Relaxed structures: P42/mnm TiO2(100) on P42/mnm SnO2(110)

5 cells of TiO2(100) on 3 of SnO2(110), with [012] along [1-11]; the film is strained by −0.5% and −4.2% in the plane and +3.0% along its normal. The learned potential PET-MAD placed the film on the substrate, for up to three pairs of terminations. DFT then relaxed up to 6 Å on each side of the interface, with the rest of the substrate held and the rest of the film rigid, and the same atoms of each slab alone.

The interface (152 O, 36 Sn and 40 Ti atoms), relaxed in r2SCAN+rVV10:
228
Lattice="3.2048 6.7203 0 -6.4097 6.7203 0 0 0 51.84" pbc="T T F"
O -0.001 0 6.587
O -3.206 6.721 6.587
O -0.001 6.721 6.587
O -1.602 2.111 7.76
O -1.603 4.6 7.757
O 1.602 4.6 7.757
Sn -4.808 6.716 7.752
Sn -1.603 6.716 7.752
Sn 1.602 6.716 7.752
O -4.807 8.831 7.76
O -1.602 8.831 7.76
O -1.603 11.32 7.757
Sn -0.001 3.356 8.022
Sn -3.206 10.076 8.022
Sn -0.001 10.076 8.022
O -3.203 6.716 9.2
O 0.001 6.716 9.2
O -3.203 13.437 9.2
O 0 3.359 10.015
O -3.205 10.08 10.015
O 0 10.08 10.015
Sn -3.205 6.718 11.246
Sn 0 6.718 11.246
Sn -3.205 13.438 11.246
Sn -1.603 3.358 11.335
Sn 1.602 3.358 11.335
O -4.807 5.403 11.294
O -1.603 5.403 11.294
O 1.602 5.403 11.294
O -4.807 8.033 11.293
O -1.602 8.033 11.293
O 1.603 8.033 11.293
Sn -1.603 10.078 11.335
O -3.205 3.36 12.592
O 0 3.36 12.592
O -3.205 10.08 12.592
O 0 0 13.34
O -3.205 6.72 13.34
O 0 6.72 13.34
O -1.602 2.054 14.646
Sn -3.205 3.36 14.646
Sn 0 3.36 14.646
O -1.602 4.666 14.646
O 1.602 4.666 14.646
Sn -4.807 6.72 14.646
Sn -1.602 6.72 14.646
Sn 1.602 6.72 14.646
O -4.807 8.774 14.646
O -1.602 8.774 14.646
Sn -3.205 10.08 14.646
O -1.602 11.386 14.646
O 0 0 15.952
O -3.205 6.72 15.952
O 0 6.72 15.952
O -3.205 3.36 16.7
O 0 3.36 16.7
O -3.205 10.08 16.7
Sn 0 0 18.006
Sn -1.602 3.36 18.006
Sn 1.602 3.36 18.006
O -4.807 5.414 18.006
O -1.602 5.414 18.006
O 1.602 5.414 18.006
Sn -3.205 6.72 18.006
Sn 0 6.72 18.006
O -4.807 8.026 18.006
O -1.602 8.026 18.006
O 1.602 8.026 18.006
Sn -1.602 10.08 18.006
O -3.205 3.36 19.312
O 0 3.36 19.312
O -3.205 10.08 19.312
O 0 0 20.06
O -3.205 6.72 20.06
O 0 6.72 20.06
Sn -0.005 3.361 21.332
Sn -1.615 6.712 21.341
O -1.619 2.063 21.378
O -1.625 4.651 21.379
O 1.602 4.666 21.379
Sn -4.8 6.729 21.372
Sn 1.612 6.725 21.381
O -4.801 8.785 21.354
O -1.595 8.777 21.368
Sn -3.193 10.087 21.361
Sn -0.011 10.075 21.412
O -1.583 11.386 21.373
O -0.038 6.759 22.612
O -6.373 6.695 22.656
O -3.194 6.72 22.677
O -0.011 3.342 23.358
O -3.15 10.045 23.402
O -0.074 10.115 23.625
O 1.604 8.021 24.357
O -1.542 5.366 24.502
Sn 1.585 3.397 24.57
O 1.595 5.475 24.557
Sn -0.001 6.732 24.632
Sn -0.023 0.07 24.739
Sn -1.534 3.318 24.745
Sn -3.182 6.647 24.74
O -4.755 8.015 24.669
O -4.845 5.464 24.84
O -1.654 8.031 24.916
Sn -1.689 10.109 24.889
O -3.431 10.539 25.91
O 0.124 3.305 26.013
O 0.692 9.309 26.368
O -2.79 5.866 26.678
O 0.037 6.574 26.676
O -0.39 0.755 26.781
O -1.386 10.335 26.979
O -4.109 8.596 27.244
Ti 1.073 8.037 27.541
Ti 0.599 2.235 27.625
Ti -3.289 10.208 27.786
Ti -3.973 5.008 27.998
Ti -1.376 6.427 27.97
O 1.429 3.901 28.484
O -0.57 7.961 28.645
O -2.482 11.994 28.558
O -1.108 2.499 28.652
O -3.022 6.54 28.925
O -0.827 5.146 29.138
O -3.37 3.879 29.325
O 1.678 6.543 29.265
O -5.36 7.908 29.353
O -2.742 9.265 29.365
Ti 0.942 5.039 30.07
Ti -3.054 13.168 30.086
Ti -1.632 3.588 30.165
Ti -3.681 7.678 30.235
Ti -1.097 9.051 30.234
O 0.038 3.525 30.997
O 0.669 8.896 31.019
O -3.843 11.558 30.976
O -4.542 6.205 31.062
O -1.907 7.602 31.092
O -2.226 4.879 31.623
O 0.323 6.215 31.617
O -0.324 0.839 31.655
O -4.152 8.9 31.696
O -1.583 10.245 31.67
Ti 0.549 2.338 32.521
Ti -3.938 5.026 32.521
Ti -1.374 6.37 32.521
Ti 1.189 7.714 32.521
Ti -3.297 10.402 32.521
O -1.145 2.491 33.407
O 1.419 3.835 33.407
O -3.068 6.523 33.407
O -0.504 7.867 33.407
O -2.427 11.899 33.407
O -3.389 3.837 34.002
O -0.825 5.181 34.002
O 1.738 6.525 34.002
O -5.312 7.869 34.002
O -2.748 9.213 34.002
Ti -1.694 3.682 34.884
Ti 0.87 5.026 34.884
Ti -3.617 7.714 34.884
Ti -1.053 9.059 34.884
Ti -2.976 13.091 34.884
O 0.002 3.531 35.77
O -4.485 6.219 35.77
O -1.921 7.563 35.77
O 0.643 8.907 35.77
O -3.844 11.595 35.77
O -0.318 0.843 36.364
O -2.24 4.875 36.364
O 0.323 6.219 36.364
O -4.163 8.907 36.364
O -1.599 10.251 36.364
Ti 0.549 2.338 37.246
Ti -3.938 5.026 37.246
Ti -1.374 6.37 37.246
Ti 1.189 7.714 37.246
Ti -3.297 10.402 37.246
O -1.145 2.491 38.132
O 1.419 3.835 38.132
O -3.068 6.523 38.132
O -0.504 7.867 38.132
O -2.427 11.899 38.132
O -3.389 3.837 38.727
O -0.825 5.181 38.727
O 1.738 6.525 38.727
O -5.312 7.869 38.727
O -2.748 9.213 38.727
Ti -1.694 3.682 39.609
Ti 0.87 5.026 39.609
Ti -3.617 7.714 39.609
Ti -1.053 9.059 39.609
Ti -2.976 13.091 39.609
O -0.007 3.564 40.491
O -4.494 6.252 40.491
O -1.93 7.596 40.491
O 0.634 8.941 40.491
O -3.853 11.629 40.491
O -0.328 0.873 41.121
O -2.251 4.905 41.121
O 0.313 6.249 41.121
O -4.174 8.937 41.121
O -1.61 10.281 41.121
Ti 0.551 2.308 41.995
Ti -3.936 4.996 41.995
Ti -1.372 6.34 41.995
Ti 1.192 7.684 41.995
Ti -3.295 10.373 41.995
O -1.201 2.594 42.825
O 1.363 3.938 42.825
O -3.124 6.626 42.825
O -0.56 7.97 42.825
O -2.483 12.002 42.825
O -3.471 4.04 43.529
O -0.908 5.384 43.529
O 1.656 6.728 43.529
O -5.394 8.072 43.529
O -2.831 9.416 43.529
Ti -1.672 3.615 44.274
Ti 0.891 4.959 44.274
Ti -3.595 7.647 44.274
Ti -1.031 8.992 44.274
Ti -2.954 13.024 44.274
O -0.126 3.816 45.256
O 2.438 5.16 45.256
O -4.613 6.505 45.256
O -2.049 7.849 45.256
O 0.515 9.193 45.256

The strained slab of P42/mnm TiO2(100) alone (80 O and 40 Ti atoms), relaxed in r2SCAN+rVV10:
120
Lattice="3.2048 6.7203 0 -6.4097 6.7203 0 0 0 32" pbc="T T F"
O -0.446 1.127 6.811
O -2.369 5.16 6.811
O 0.194 6.504 6.811
O -4.291 9.19 6.812
O -1.728 10.535 6.811
Ti 0.57 2.275 7.79
Ti -3.917 4.963 7.79
Ti -1.353 6.308 7.79
Ti 1.211 7.652 7.79
Ti -3.275 10.339 7.79
O -1.232 2.69 8.541
O 1.332 4.035 8.541
O -3.155 6.723 8.541
O -0.591 8.067 8.541
O -2.514 12.099 8.541
O -3.451 3.944 9.254
O -0.887 5.288 9.253
O 1.677 6.632 9.253
O -5.374 7.976 9.254
O -2.81 9.321 9.254
Ti -1.696 3.661 10.072
Ti 0.868 5.005 10.071
Ti -3.619 7.693 10.072
Ti -1.055 9.037 10.072
Ti -2.978 13.069 10.072
O -0.006 3.552 10.944
O -4.493 6.24 10.944
O -1.929 7.584 10.944
O 0.635 8.928 10.944
O -3.852 11.616 10.944
O -0.325 0.864 11.584
O -2.247 4.897 11.584
O 0.316 6.241 11.584
O -4.17 8.929 11.585
O -1.607 10.273 11.584
Ti 0.545 2.341 12.456
Ti -3.942 5.029 12.456
Ti -1.378 6.373 12.456
Ti 1.186 7.717 12.456
Ti -3.301 10.406 12.456
O -1.149 2.494 13.341
O 1.415 3.838 13.341
O -3.072 6.526 13.341
O -0.508 7.87 13.341
O -2.431 11.903 13.341
O -3.393 3.84 13.937
O -0.829 5.184 13.937
O 1.735 6.528 13.937
O -5.316 7.872 13.937
O -2.752 9.216 13.937
Ti -1.698 3.686 14.819
Ti 0.866 5.03 14.819
Ti -3.621 7.718 14.819
Ti -1.057 9.062 14.819
Ti -2.98 13.094 14.819
O -0.002 3.534 15.704
O -4.488 6.222 15.704
O -1.924 7.566 15.704
O 0.639 8.911 15.704
O -3.847 11.599 15.704
O -0.321 0.846 16.298
O -2.244 4.878 16.298
O 0.32 6.222 16.298
O -4.167 8.911 16.298
O -1.603 10.255 16.298
Ti 0.545 2.341 17.181
Ti -3.942 5.029 17.181
Ti -1.378 6.373 17.181
Ti 1.186 7.717 17.181
Ti -3.301 10.406 17.181
O -1.149 2.494 18.066
O 1.415 3.838 18.066
O -3.072 6.526 18.066
O -0.508 7.87 18.066
O -2.431 11.903 18.066
O -3.393 3.84 18.662
O -0.829 5.184 18.662
O 1.735 6.528 18.662
O -5.316 7.872 18.662
O -2.752 9.216 18.662
Ti -1.698 3.686 19.544
Ti 0.866 5.03 19.544
Ti -3.621 7.718 19.544
Ti -1.057 9.062 19.544
Ti -2.98 13.094 19.544
O -0.01 3.568 20.425
O -4.497 6.256 20.425
O -1.933 7.6 20.425
O 0.63 8.944 20.425
O -3.856 11.632 20.425
O -0.331 0.877 21.056
O -2.254 4.909 21.056
O 0.31 6.253 21.056
O -4.177 8.941 21.056
O -1.613 10.285 21.056
Ti 0.547 2.312 21.929
Ti -3.94 5 21.929
Ti -1.376 6.344 21.929
Ti 1.188 7.688 21.929
Ti -3.299 10.376 21.929
O -1.204 2.597 22.76
O 1.359 3.941 22.76
O -3.127 6.63 22.76
O -0.563 7.974 22.76
O -2.486 12.006 22.76
O -3.475 4.044 23.464
O -0.911 5.388 23.464
O 1.653 6.732 23.464
O -5.398 8.076 23.464
O -2.834 9.42 23.464
Ti -1.676 3.619 24.209
Ti 0.888 4.963 24.209
Ti -3.599 7.651 24.209
Ti -1.035 8.995 24.209
Ti -2.958 13.027 24.209
O -0.129 3.82 25.191
O 2.434 5.164 25.191
O -4.616 6.508 25.191
O -2.052 7.852 25.191
O 0.511 9.196 25.191
